Relaxed structures from a DFT study of these cases:
- MoOCl4 adsorbed on a full inhibitor layer of butylphosphonic acid (bound by BuPO3H2 + OH* → PC4H10O3* + H2O; 3.4 per nm²) on amorphous SiO2 with 4.1 OH per nm²
- the reaction [C4H9O3P]H* + MoOCl4 → [C4H9O3P]MoOCl3* + HCl at a full inhibitor layer of butylphosphonic acid (bound by BuPO3H2 + OH* → PC4H10O3* + H2O; 3.4 per nm²) on amorphous SiO2 with 4.1 OH per nm²
- the reaction O-H* + MoOCl4 → O-MoOCl3* + HCl at a full inhibitor layer of butylphosphonic acid (bound by BuPO3H2 + OH* → PC4H10O3* + H2O; 3.4 per nm²) on amorphous SiO2 with 4.1 OH per nm²
- MoOCl4 adsorbed on a full inhibitor layer of butylphosphonic acid (bound by BuPO3H2 + OH* → PC4H10O3* + H2O; 3.4 per nm²), less one molecule per cell, on amorphous SiO2 with 4.1 OH per nm²
- the reaction [C4H9O3P]H* + MoOCl4 → [C4H9O3P]MoOCl3* + HCl at a full inhibitor layer of butylphosphonic acid (bound by BuPO3H2 + OH* → PC4H10O3* + H2O; 3.4 per nm²), less one molecule per cell, on amorphous SiO2 with 4.1 OH per nm²
- the reaction O-H* + MoOCl4 → O-MoOCl3* + HCl at a full inhibitor layer of butylphosphonic acid (bound by BuPO3H2 + OH* → PC4H10O3* + H2O; 3.4 per nm²), less one molecule per cell, on amorphous SiO2 with 4.1 OH per nm²

They can include metastable forms and reference structures, such as a clean host or a free molecule. Learned potentials proposed many of the starting structures, and made any amorphous part.

A slab (C20H57O70P5Si29), relaxed in r2SCAN+rVV10 with the first 34 atoms held:
181
Lattice="12.0481 0 0 -0.1842 12.0409 0 0 0 30" pbc="T T F"
H 6.495 8.504 6
H 1.397 2.37 6.221
H 5.891 4.253 6.189
H 11.44 11.547 6.236
O 0.269 11.591 6.618
O 0.771 2.226 6.933
O 8.161 3.645 7.092
H 10.633 4.226 7.212
Si 6.606 3.958 7.436
Si 6.571 8.685 7.449
Si 0.771 0.764 7.654
O 7.192 10.182 7.744
H 2.94 4.14 7.884
Si 9.444 3.98 8.027
O 5.941 2.668 8.148
O 7.549 7.546 8.092
O 5.076 8.57 8.086
O 2.237 0.405 8.21
O 6.488 5.182 8.481
O 9.145 0.083 8.704
O 11.695 0.874 8.784
O 9.067 5.368 8.81
O 3.884 10.753 8.875
O 9.703 2.679 8.951
Si 7.654 6.183 8.968
Si 7.948 10.878 9.001
Si 3.326 0.06 9.346
Si 10.2 1.178 9.301
Si 4.285 9.267 9.312
O 8.806 9.659 9.647
O 2.968 8.441 9.835
O 6.863 11.426 10.101
O 5.329 9.28 10.562
O 2.308 11.819 10.685
Si 2.966 4.29 9.343
O 2.973 5.885 9.507
O 4.478 1.158 9.661
Si 5.35 2.524 9.661
O 4.336 3.729 9.987
O 1.74 3.612 10.171
O 7.313 6.479 10.512
Si 2.856 7.035 10.602
O 6.528 2.677 10.773
O 10.274 1.04 10.898
Si 9.246 9.504 11.202
O 1.423 6.839 11.352
O 10.744 10.007 11.439
O 4.147 7.044 11.603
O 11.711 3.145 11.653
Si 1.27 3.285 11.697
O 9.028 7.996 11.744
Si 7.12 11.478 11.71
O 9.035 3.132 11.808
Si 7.676 7.12 11.934
Si 4.978 8.424 11.928
Si 10.405 2.238 11.999
Si 7.555 2.495 12.017
Si 2.032 0.313 12.137
O 7.781 0.898 12.143
O 8.28 10.44 12.084
O 2.039 1.943 12.216
O 0.333 11.881 12.316
O 6.44 8.018 12.499
O 1.638 4.573 12.66
Si 11.455 10.649 12.746
O 5.929 11.089 12.748
Si 1.144 6.112 12.774
O 3.927 9.267 12.826
O 7.968 5.948 13.009
O 0.364 9.403 13.21
O 11.657 6.173 13.342
O 2.753 11.622 13.275
O 10.589 1.619 13.437
O 7.007 2.965 13.475
O 1.907 7.134 13.827
O 10.422 11.189 13.858
Si 3.369 10.284 13.954
Si 1.136 8.523 14.309
Si 5.935 11.333 14.365
H 3.909 6.955 14.464
O 6.165 0.844 14.65
Si 8.319 5.944 14.573
Si 10.161 0.573 14.673
O 4.777 7.332 14.69
Si 7.256 2.037 14.805
Si 11.193 6.623 14.842
O 9.598 6.952 14.841
O 8.702 1.363 14.92
O 2.291 9.484 14.896
O 4.584 10.682 14.937
O 8.734 4.468 15.057
O 7.204 10.542 15.069
O -0.039 7.961 15.301
O 7.068 6.61 15.388
H 9.128 8.556 15.579
O 11.373 1.092 15.678
H 9.366 4.364 15.778
P 5.55 6.544 15.827
O 11.447 5.439 15.916
O 5.019 5.19 16.037
O 9.392 11.45 16
H 4.325 3.644 16.101
O 6.821 2.765 16.208
P 8.252 10.502 16.236
O 8.73 9.019 16.34
O 4.298 2.693 16.356
O 1.505 4.153 16.441
H 0.516 10.818 16.474
H 1.503 3.079 16.593
O 1.432 1.739 16.851
H 1.537 6.931 16.915
P 0.142 1 17.002
H 5.575 8.628 16.962
P 5.596 2.301 17.146
P 0.353 4.919 17.112
C 5.49 7.583 17.276
H 2.72 10.167 17.296
C 0.194 11.313 17.396
O 5.614 0.869 17.493
H 2.914 11.892 17.517
H 11.252 10.92 17.631
H 4.475 7.461 17.671
H 6.873 11.695 17.7
C 1.06 6.437 17.766
C 7.512 10.807 17.806
H 7.5 7.629 18.047
H 6.85 9.969 18.037
C 2.643 10.97 18.038
O 11.548 4.156 18.059
H 0.232 7.081 18.079
O 11.291 1.566 18.158
H 11.352 2.572 18.196
H 5.365 4.343 18.332
C 6.532 7.209 18.337
H 6.669 6.123 18.363
H 2.899 5.632 18.547
C 1.201 11.048 18.526
C 5.727 3.349 18.604
H 9.232 11.822 18.619
H 3.3 1.86 18.717
H 4.652 10.7 18.786
H 6.789 3.437 18.853
C 2.084 6.28 18.891
C 8.555 11.014 18.91
H 0.933 10.103 19.013
H 9.165 10.111 19.034
H 3.032 3.532 19.108
H 2.529 7.268 19.064
C 3.63 10.715 19.167
H 1.109 11.821 19.297
C 3.444 2.599 19.509
C 6.145 7.689 19.731
H 5.896 8.755 19.697
H 3.426 9.765 19.672
C 4.934 2.776 19.786
H 3.583 11.507 19.918
H 5.226 7.178 20.04
H 7.443 0.209 20.088
H 5.362 1.808 20.066
H 1.172 4.735 20.087
C 1.525 5.762 20.21
C 7.899 11.373 20.238
H 1.602 2.043 20.51
H 0.645 6.354 20.484
H 8.159 7.984 20.475
H 5.071 3.442 20.646
H 7.234 10.561 20.553
C 2.66 2.182 20.744
C 7.248 7.445 20.75
H 7.501 6.383 20.809
H 9.769 0.439 21.025
H 3.461 5.269 21.051
H 3.037 1.24 21.15
C 2.567 5.838 21.317
C 8.933 11.653 21.319
H 2.732 2.931 21.537
H 2.875 6.873 21.494
H 9.568 10.78 21.489
H 6.954 7.775 21.747
H 2.186 5.439 22.258
H 8.461 11.913 22.267

A slab (C20Cl3H56MoO71P5Si29), relaxed in r2SCAN+rVV10 with the first 34 atoms held:
185
Lattice="12.0481 0 0 -0.1842 12.0409 0 0 0 30" pbc="T T F"
H 6.495 8.504 6
H 1.397 2.37 6.221
H 5.891 4.253 6.189
H 11.44 11.547 6.236
O 0.269 11.591 6.618
O 0.771 2.226 6.933
O 8.161 3.645 7.092
H 10.633 4.226 7.212
Si 6.606 3.958 7.436
Si 6.571 8.685 7.449
Si 0.771 0.764 7.654
O 7.192 10.182 7.744
H 2.94 4.14 7.884
Si 9.444 3.98 8.027
O 5.941 2.668 8.148
O 7.549 7.546 8.092
O 5.076 8.57 8.086
O 2.237 0.405 8.21
O 6.488 5.182 8.481
O 9.145 0.083 8.704
O 11.695 0.874 8.784
O 9.067 5.368 8.81
O 3.884 10.753 8.875
O 9.703 2.679 8.951
Si 7.654 6.183 8.968
Si 7.948 10.878 9.001
Si 3.326 0.06 9.346
Si 10.2 1.178 9.301
Si 4.285 9.267 9.312
O 8.806 9.659 9.647
O 2.968 8.441 9.835
O 6.863 11.426 10.101
O 5.329 9.28 10.562
O 2.308 11.819 10.685
Si 2.991 4.297 9.334
O 2.993 5.892 9.469
O 4.473 1.163 9.662
Si 5.356 2.521 9.665
O 4.36 3.741 9.989
O 1.775 3.618 10.169
O 7.304 6.479 10.508
Si 2.849 7.026 10.577
O 6.521 2.653 10.802
O 10.319 1.082 10.903
Si 9.207 9.483 11.21
O 1.406 6.818 11.293
O 10.696 10.024 11.427
O 11.721 3.229 11.6
O 4.139 7.025 11.574
Si 1.284 3.317 11.689
O 9.029 7.972 11.74
Si 7.109 11.477 11.711
O 9.037 3.15 11.809
Si 7.687 7.08 11.947
Si 4.988 8.384 11.919
Si 10.441 2.312 11.967
Si 7.587 2.446 12.008
Si 2.016 0.321 12.125
O 7.906 0.869 12.056
O 8.197 10.37 12.097
O 2.013 1.953 12.222
O 0.311 11.893 12.282
O 6.436 7.966 12.512
O 1.648 4.599 12.658
Si 1.108 6.137 12.737
Si 11.47 10.631 12.704
O 5.881 11.277 12.758
O 3.99 9.237 12.868
O 8.038 5.883 12.961
O 0.399 9.413 13.137
O 11.609 6.205 13.263
O 2.73 11.612 13.253
O 10.722 1.731 13.432
O 7.048 2.778 13.512
O 1.861 7.155 13.775
O 10.45 11.179 13.84
H 4.436 5.232 13.876
Si 3.345 10.272 13.935
O 5.08 5.904 14.129
Si 1.113 8.526 14.281
Si 5.914 11.31 14.397
Si 10.274 0.592 14.499
Si 8.493 5.611 14.479
O 9.221 4.196 14.62
O 8.721 0.947 14.753
Si 7.393 1.854 14.817
Si 11.209 6.612 14.804
O 9.596 6.767 14.942
O 2.266 9.487 14.873
O 7.109 10.344 14.927
O 4.523 10.712 14.936
O 6.198 0.769 14.963
O -0.108 8.011 15.228
O 7.2 5.844 15.444
H 9.642 3.967 15.506
P 5.626 5.668 15.61
O 11.169 0.86 15.82
O 11.842 5.518 15.795
H 5.297 8 15.936
H 8.684 8.082 15.921
O 7.431 2.76 16.162
O 5.196 4.394 16.197
H 3.035 6.909 16.154
H 11.495 10.323 16.204
P 7.918 10.093 16.28
O 9.237 10.74 16.255
O 0.853 3.427 16.387
O 7.968 8.522 16.418
C 5.141 7.108 16.552
H 1.068 10.747 16.796
H 0.889 2.496 16.882
O 10.382 3.774 16.9
P 11.76 4.348 16.859
C 3.69 6.998 17.027
C 0.004 10.721 17.051
P 11.728 0.39 17.223
H 3.422 9.115 17.325
H 5.837 7.179 17.393
H 6.617 11.653 17.419
Cl 3.847 0.111 17.543
H 7.943 4.862 17.527
H 5.872 10.059 17.483
O 0.836 1.273 17.568
H 3.573 6.067 17.593
C 6.823 10.591 17.594
P 7.38 2.614 17.721
C 3.255 8.186 17.882
O 5.874 2.151 17.978
H 2.174 8.122 18.042
H 0.017 8.806 17.985
H 9.753 0.972 18.151
H 1.169 5.623 18.164
O 10.592 0.439 18.277
O 8.313 1.61 18.266
C 11.817 9.835 18.271
O 3.25 3.081 18.372
C 7.531 4.283 18.356
C 0.214 5.134 18.389
H 6.519 4.657 18.535
H 10.751 9.841 18.519
H 11.542 5.925 18.626
Mo 4.259 1.887 18.901
C 7.408 10.414 18.994
H 8.416 10.839 19.022
H 8.884 6.494 19.107
H 5.036 8.369 19.133
C 3.953 8.252 19.235
H 7.502 9.345 19.222
H 1.641 10.356 19.184
H 0.901 3.265 19.251
H 9.413 4.055 19.349
C 0.593 10.235 19.487
C 0.384 4.175 19.57
C 8.421 4.447 19.582
H 6.722 0.133 19.83
H 3.772 7.342 19.813
H 3.591 9.097 19.824
H 0.268 11.219 19.84
H 11.45 3.852 19.929
C 8.513 5.921 19.967
H 5.511 10.743 19.964
C 6.544 11.099 20.048
H 7.504 6.302 20.17
H 0.86 8.239 20.286
H 8.035 3.865 20.422
H 2.18 5.044 20.357
Cl 3.032 0.808 20.512
C 0.492 9.217 20.612
Cl 5.334 2.912 20.693
C 1.162 4.831 20.707
H 0.712 5.803 20.943
H 11.503 9.089 20.932
H 10.428 5.829 20.982
C 9.406 6.163 21.175
H 9.446 7.222 21.437
H 1.076 9.517 21.484
C 7.059 10.873 21.461
H 8.086 11.232 21.56
H 1.665 2.999 21.746
H 7.051 9.81 21.714
C 1.213 3.969 21.959
H 9.041 5.616 22.048
H 6.448 11.398 22.197
H 0.208 3.789 22.349
H 1.798 4.445 22.748

A slab (C16Cl4H48MoO69P4Si29), relaxed in r2SCAN+rVV10 with the first 34 atoms held:
171
Lattice="12.0481 0 0 -0.1842 12.0409 0 0 0 30" pbc="T T F"
H 6.495 8.504 6
H 1.397 2.37 6.221
H 5.891 4.253 6.189
H 11.44 11.547 6.236
O 0.269 11.591 6.618
O 0.771 2.226 6.933
O 8.161 3.645 7.092
H 10.633 4.226 7.212
Si 6.606 3.958 7.436
Si 6.571 8.685 7.449
Si 0.771 0.764 7.654
O 7.192 10.182 7.744
H 2.94 4.14 7.884
Si 9.444 3.98 8.027
O 5.941 2.668 8.148
O 7.549 7.546 8.092
O 5.076 8.57 8.086
O 2.237 0.405 8.21
O 6.488 5.182 8.481
O 9.145 0.083 8.704
O 11.695 0.874 8.784
O 9.067 5.368 8.81
O 3.884 10.753 8.875
O 9.703 2.679 8.951
Si 7.654 6.183 8.968
Si 7.948 10.878 9.001
Si 3.326 0.06 9.346
Si 10.2 1.178 9.301
Si 4.285 9.267 9.312
O 8.806 9.659 9.647
O 2.968 8.441 9.835
O 6.863 11.426 10.101
O 5.329 9.28 10.562
O 2.308 11.819 10.685
Si 3.007 4.299 9.333
O 2.993 5.893 9.486
O 4.469 1.166 9.658
Si 5.361 2.516 9.67
O 4.378 3.749 9.985
O 1.794 3.603 10.156
O 7.311 6.458 10.516
Si 2.855 7.031 10.591
O 6.511 2.617 10.825
O 10.326 1.097 10.901
Si 9.192 9.471 11.215
O 1.417 6.829 11.322
O 11.707 3.281 11.531
O 10.671 10.016 11.48
O 4.142 7.033 11.593
Si 1.275 3.318 11.666
O 9.019 7.959 11.738
Si 7.092 11.483 11.708
O 9.013 3.173 11.791
Si 10.431 2.369 11.909
Si 4.978 8.406 11.925
Si 7.583 2.427 12.033
Si 7.668 7.079 11.954
Si 1.998 0.301 12.129
O 7.943 0.853 12.066
O 8.172 10.355 12.108
O 1.951 1.934 12.211
O 0.301 11.845 12.311
O 6.437 8 12.49
O 1.643 4.584 12.649
O 5.845 11.29 12.714
Si 1.131 6.125 12.757
O 3.945 9.254 12.837
Si 11.442 10.609 12.764
O 7.961 5.921 13.028
O 0.319 9.369 13.242
O 11.647 6.195 13.31
O 2.706 11.61 13.269
O 10.732 1.817 13.384
O 7.089 2.736 13.548
O 1.908 7.136 13.801
Si 3.346 10.275 13.946
O 10.413 11.222 13.885
H 7.858 10.101 14.246
Si 1.125 8.493 14.34
H 3.968 6.641 14.397
Si 5.946 11.242 14.373
Si 10.318 0.699 14.454
Si 8.39 5.795 14.582
O 4.877 6.909 14.604
O 8.788 0.974 14.848
Si 11.198 6.582 14.842
O 6.237 0.703 14.928
Si 7.397 1.814 14.865
O 8.914 4.318 14.883
O 9.608 6.849 14.911
O 2.269 9.483 14.891
O 7.127 10.257 14.851
O 4.537 10.696 14.92
O -0.031 7.921 15.329
O 7.109 6.293 15.494
O 11.285 0.925 15.729
O 5.16 4.609 15.654
P 5.572 6.03 15.731
H 9.315 4.161 15.795
O 11.694 5.375 15.807
O 7.33 2.635 16.269
H 4.993 3.496 16.725
H 0.838 10.991 16.724
H 3.072 6.746 16.82
H 11.207 10.463 16.789
O 10.035 4.09 17.197
H 5.388 7.888 17.174
P 11.627 0.712 17.258
P 11.286 4.891 17.282
C 5.19 6.817 17.284
C -0.079 11.042 17.323
O 5.092 2.749 17.403
P 6.589 2.415 17.644
O 0.592 1.692 17.701
C 3.728 6.544 17.675
H 10.393 7.039 17.7
H 0.516 3.145 17.772
O 0.483 4.18 17.844
H 3.614 5.479 17.901
Cl 4.98 10.543 17.943
H 9.646 0.149 18.034
H 5.877 6.437 18.044
O 10.293 0.887 18.065
O 6.751 1.015 18.149
Cl 8.217 10.494 18.135
H 7.373 4.561 18.192
C 11.122 6.406 18.223
H 0.036 6.928 18.183
H 3.196 8.429 18.576
H 0.307 9.378 18.594
C 7.324 3.611 18.737
C 0.156 10.456 18.717
H 2.247 10.952 18.834
H 8.361 3.3 18.894
C 3.256 7.376 18.867
H 2.238 7.058 19.115
H 11.295 10.566 19.321
C 1.351 11.04 19.462
Mo 6.451 11.374 19.514
H 1.389 0.071 19.624
H 9.729 5.636 19.671
C 10.674 6.187 19.668
H 5.516 4.019 19.854
H 5.138 7.658 19.924
H 9.803 8.144 19.851
C 6.561 3.754 20.053
C 4.145 7.236 20.095
H 11.404 5.559 20.187
H 4.266 6.185 20.371
C 10.502 7.51 20.409
H 11.458 8.044 20.412
Cl 4.934 0.507 20.521
H 7.178 5.772 20.482
O 6.419 10.053 20.521
H 6.539 2.79 20.567
H 1.749 9.261 20.636
Cl 8.253 0.505 20.689
C 1.581 10.331 20.788
C 7.19 4.791 20.974
H 3.721 7.759 20.953
H 8.244 4.536 21.129
H 2.45 10.733 21.31
H 0.714 10.435 21.447
C 10.01 7.334 21.838
H 9.042 6.83 21.86
H 5.422 5.104 22.192
C 6.481 4.871 22.319
H 9.893 8.299 22.335
H 10.71 6.735 22.425
H 6.549 3.916 22.845
H 6.918 5.639 22.958

A slab (C16Cl4H48MoO69P4Si29), relaxed in r2SCAN+rVV10 with the first 34 atoms held:
171
Lattice="12.0481 0 0 -0.1842 12.0409 0 0 0 30" pbc="T T F"
H 6.495 8.504 6
H 1.397 2.37 6.221
H 5.891 4.253 6.189
H 11.44 11.547 6.236
O 0.269 11.591 6.618
O 0.771 2.226 6.933
O 8.161 3.645 7.092
H 10.633 4.226 7.212
Si 6.606 3.958 7.436
Si 6.571 8.685 7.449
Si 0.771 0.764 7.654
O 7.192 10.182 7.744
H 2.94 4.14 7.884
Si 9.444 3.98 8.027
O 5.941 2.668 8.148
O 7.549 7.546 8.092
O 5.076 8.57 8.086
O 2.237 0.405 8.21
O 6.488 5.182 8.481
O 9.145 0.083 8.704
O 11.695 0.874 8.784
O 9.067 5.368 8.81
O 3.884 10.753 8.875
O 9.703 2.679 8.951
Si 7.654 6.183 8.968
Si 7.948 10.878 9.001
Si 3.326 0.06 9.346
Si 10.2 1.178 9.301
Si 4.285 9.267 9.312
O 8.806 9.659 9.647
O 2.968 8.441 9.835
O 6.863 11.426 10.101
O 5.329 9.28 10.562
O 2.308 11.819 10.685
Si 2.99 4.296 9.331
O 2.975 5.891 9.473
O 4.468 1.168 9.663
Si 5.349 2.527 9.656
O 4.36 3.75 9.983
O 1.784 3.589 10.157
O 7.328 6.459 10.523
Si 2.861 7.027 10.583
O 6.532 2.68 10.76
O 10.333 1.102 10.906
Si 9.215 9.487 11.211
O 1.429 6.821 11.325
O 10.711 10.004 11.465
O 11.731 3.271 11.584
O 4.158 7.021 11.57
Si 1.3 3.306 11.68
O 9.032 7.977 11.735
Si 7.109 11.486 11.713
O 9.036 3.182 11.787
Si 10.443 2.364 11.93
Si 4.995 8.388 11.918
O 7.881 0.9 12.033
Si 7.577 2.48 11.975
Si 7.696 7.084 11.96
Si 2.014 0.288 12.138
O 8.227 10.405 12.087
O 1.975 1.921 12.225
O 0.326 11.824 12.358
O 6.443 7.977 12.505
O 1.708 4.572 12.648
Si 1.182 6.111 12.762
Si 11.435 10.597 12.778
O 5.894 11.241 12.756
O 3.977 9.223 12.858
O 8.03 5.935 13.033
O 11.71 6.142 13.344
O 0.285 9.355 13.307
O 2.757 11.598 13.254
O 10.725 1.795 13.41
O 7.013 2.866 13.451
O 1.947 7.14 13.792
Si 3.377 10.262 13.944
O 10.369 11.218 13.857
Si 10.169 0.669 14.405
Si 1.15 8.476 14.355
Si 5.939 11.343 14.407
Si 8.511 5.704 14.554
O 5.012 6.46 14.643
O 8.613 0.999 14.661
O 9.085 4.212 14.735
H 4.063 6.281 14.686
O 6.077 0.858 14.822
Si 7.285 1.928 14.756
Si 11.299 6.509 14.889
O 2.294 9.477 14.888
O 4.562 10.687 14.931
O 9.71 6.749 14.955
O 7.17 10.491 15.005
O 0.047 7.859 15.381
O 7.264 6.033 15.55
H 9.371 4.115 15.683
H 7.745 10.867 15.682
H 1.457 11.807 15.656
O 11.868 5.302 15.835
O 10.878 0.842 15.854
H 3.5 1.377 16.009
P 5.791 6.264 16.02
H 6.173 8.586 16.089
O 7.278 2.774 16.15
H 1.059 1.215 16.44
C 1.69 0.339 16.59
H 11.5 10.345 16.653
C 5.863 7.846 16.835
H 3.748 8.283 16.832
C 3.104 0.82 16.858
O 5.228 5.177 16.851
H 3.607 12.038 17.055
O 9.882 4.587 17.217
P 11.361 4.707 17.228
P 10.588 0.289 17.315
O 8.993 11.66 17.282
O 0.085 3.365 17.351
H 5.246 3.659 17.433
H 4.929 10.387 17.377
H 8.321 0.166 17.541
H 6.685 7.755 17.548
C 4.58 8.273 17.546
C 11.58 11.002 17.526
P 6.858 2.264 17.608
O 7.009 0.782 17.733
H 3.126 1.484 17.723
H 11.582 2.598 17.745
H 1.942 5.992 17.687
C 0.963 11.518 17.726
O 5.38 2.729 17.782
H 1.617 10.65 17.856
H 11.549 6.814 18.207
Cl 9.184 8.255 18.15
C 4.704 9.666 18.165
O 10.756 1.41 18.281
H 4.331 7.537 18.317
H 11.249 10.421 18.391
H 7.85 4.205 18.518
C -0.08 5.839 18.476
H 8.913 2.817 18.552
H 3.73 9.952 18.576
H 1.189 0.045 18.661
C 1.442 5.933 18.661
C 7.889 3.139 18.751
H 1.979 3.863 18.926
H 6.755 9.603 18.866
H 4.112 5.226 18.98
H 1.653 6.883 19.165
C 5.75 9.789 19.266
H 11.486 5.544 19.414
C 2.046 4.798 19.485
H 5.767 10.801 19.673
C 3.494 5.074 19.867
Cl 7.166 6.552 19.915
H 5.553 9.091 20.081
C 7.521 2.862 20.21
H 7.375 1.787 20.364
H 3.919 4.24 20.429
H 1.445 4.662 20.392
Mo 8.716 8.17 20.398
H 6.57 3.346 20.455
H 3.572 5.971 20.49
Cl 9.358 10.366 20.501
H 9.542 2.815 20.921
H 8.818 4.412 20.945
O 10.013 7.322 20.973
C 8.617 3.354 21.151
Cl 7.502 8.578 22.299
C 8.25 3.172 22.616
H 8.055 2.121 22.842
H 7.349 3.737 22.867
H 9.051 3.511 23.276

A slab (C16Cl4H48MoO69P4Si29), relaxed in r2SCAN+rVV10 with the first 34 atoms held:
171
Lattice="12.0481 0 0 -0.1842 12.0409 0 0 0 30" pbc="T T F"
H 6.495 8.504 6
H 1.397 2.37 6.221
H 5.891 4.253 6.189
H 11.44 11.547 6.236
O 0.269 11.591 6.618
O 0.771 2.226 6.933
O 8.161 3.645 7.092
H 10.633 4.226 7.212
Si 6.606 3.958 7.436
Si 6.571 8.685 7.449
Si 0.771 0.764 7.654
O 7.192 10.182 7.744
H 2.94 4.14 7.884
Si 9.444 3.98 8.027
O 5.941 2.668 8.148
O 7.549 7.546 8.092
O 5.076 8.57 8.086
O 2.237 0.405 8.21
O 6.488 5.182 8.481
O 9.145 0.083 8.704
O 11.695 0.874 8.784
O 9.067 5.368 8.81
O 3.884 10.753 8.875
O 9.703 2.679 8.951
Si 7.654 6.183 8.968
Si 7.948 10.878 9.001
Si 3.326 0.06 9.346
Si 10.2 1.178 9.301
Si 4.285 9.267 9.312
O 8.806 9.659 9.647
O 2.968 8.441 9.835
O 6.863 11.426 10.101
O 5.329 9.28 10.562
O 2.308 11.819 10.685
Si 3.013 4.3 9.332
O 3.006 5.895 9.481
O 4.469 1.166 9.66
Si 5.366 2.514 9.674
O 4.381 3.747 9.988
O 1.795 3.613 10.155
O 7.308 6.453 10.518
Si 2.85 7.031 10.586
O 6.509 2.615 10.841
O 10.324 1.093 10.901
Si 9.205 9.46 11.206
O 1.402 6.823 11.296
O 10.699 9.986 11.431
O 11.705 3.284 11.524
O 4.13 7.036 11.597
Si 1.271 3.325 11.662
O 9.029 7.944 11.727
Si 7.111 11.459 11.718
O 9.016 3.164 11.798
Si 10.437 2.362 11.911
Si 4.977 8.407 11.925
Si 7.588 2.415 12.042
Si 7.668 7.085 11.953
Si 1.994 0.311 12.122
O 7.937 0.843 12.082
O 8.203 10.352 12.085
O 1.951 1.945 12.208
O 0.299 11.852 12.286
O 6.434 8.002 12.488
O 1.637 4.594 12.648
Si 1.112 6.135 12.737
Si 11.45 10.598 12.716
O 5.882 11.251 12.753
O 3.957 9.258 12.851
O 7.95 5.923 13.035
O 0.349 9.373 13.193
O 11.624 6.201 13.29
O 2.708 11.626 13.26
O 10.754 1.809 13.382
O 7.12 2.727 13.573
O 1.887 7.142 13.776
O 10.406 11.196 13.819
Si 3.347 10.294 13.939
H 4.162 6.011 14.103
O 5.003 6.429 14.329
Si 1.131 8.509 14.31
Si 10.372 0.653 14.431
Si 5.97 11.229 14.407
Si 8.406 5.79 14.573
O 8.999 4.324 14.84
Si 11.184 6.624 14.811
O 7.147 10.227 14.842
O 8.869 0.992 14.896
Si 7.464 1.802 14.881
O 9.593 6.875 14.903
O 2.265 9.5 14.879
O 4.525 10.73 14.925
O 6.311 0.687 14.973
O -0.042 7.955 15.295
O 7.139 6.183 15.551
O 11.427 0.747 15.654
H 9.365 4.15 15.741
P 5.583 5.982 15.738
H 7.568 10.348 15.709
O 11.665 5.42 15.802
O 5.161 4.616 16.108
H 3.033 7.064 16.239
O 7.405 2.668 16.266
H 5.318 8.211 16.492
C 5.076 7.227 16.911
O 0.939 2.176 17.013
H 4.961 3.239 16.991
P 11.926 1.131 17.1
C 3.57 7.091 17.193
H 1.118 11.324 17.197
O 10.158 4.058 17.265
P 11.318 5.017 17.302
O 5.228 2.445 17.53
H 3.182 9.178 17.544
H 11.488 10.888 17.531
H 0.784 3.478 17.565
H 10.117 7.009 17.555
Cl 8.622 10.683 17.625
P 6.777 2.452 17.694
H 10.407 2.518 17.735
H 3.379 6.127 17.677
H 5.67 7.107 17.823
C 0.229 11.607 17.774
O 10.671 1.569 17.923
O 0.56 4.449 17.918
Cl 5.374 10.851 17.865
H 7.33 4.736 17.955
H 11.808 7.218 17.977
C 3.004 8.223 18.048
C 10.944 6.56 18.12
H 1.915 8.1 18.095
O 7.25 1.183 18.325
C 7.286 3.882 18.637
H 8.31 3.69 18.967
H 2.63 12.038 19.187
C 0.521 11.594 19.276
H 1.803 1.409 19.397
Mo 7.085 11.314 19.355
H 5.352 4.386 19.455
H 9.281 8.199 19.525
C 3.567 8.263 19.462
H 4.649 8.418 19.465
C 10.565 6.476 19.598
H 0.667 10.549 19.575
C 1.92 0.366 19.707
H 9.749 5.759 19.73
C 6.362 4.172 19.822
H 11.679 11.939 19.815
H 10.94 8.568 19.937
H 6.991 6.224 20.009
H 3.356 7.33 19.992
H 3.131 9.083 20.037
C 10.133 7.847 20.117
O 7.086 9.814 20.075
H 11.415 6.101 20.178
Cl 9.064 0.158 20.5
H 6.277 3.281 20.455
C 6.866 5.344 20.655
Cl 5.772 0.269 20.798
H 7.864 5.104 21.038
C 2.124 0.292 21.214
H 2.982 0.886 21.532
H 4.938 5.933 21.451
H 2.113 11.303 21.539
C 9.766 7.845 21.593
H 1.242 0.661 21.744
C 5.938 5.682 21.812
H 8.938 7.161 21.79
H 9.458 8.84 21.919
H 10.611 7.533 22.211
H 6.308 6.536 22.383
H 5.842 4.835 22.495
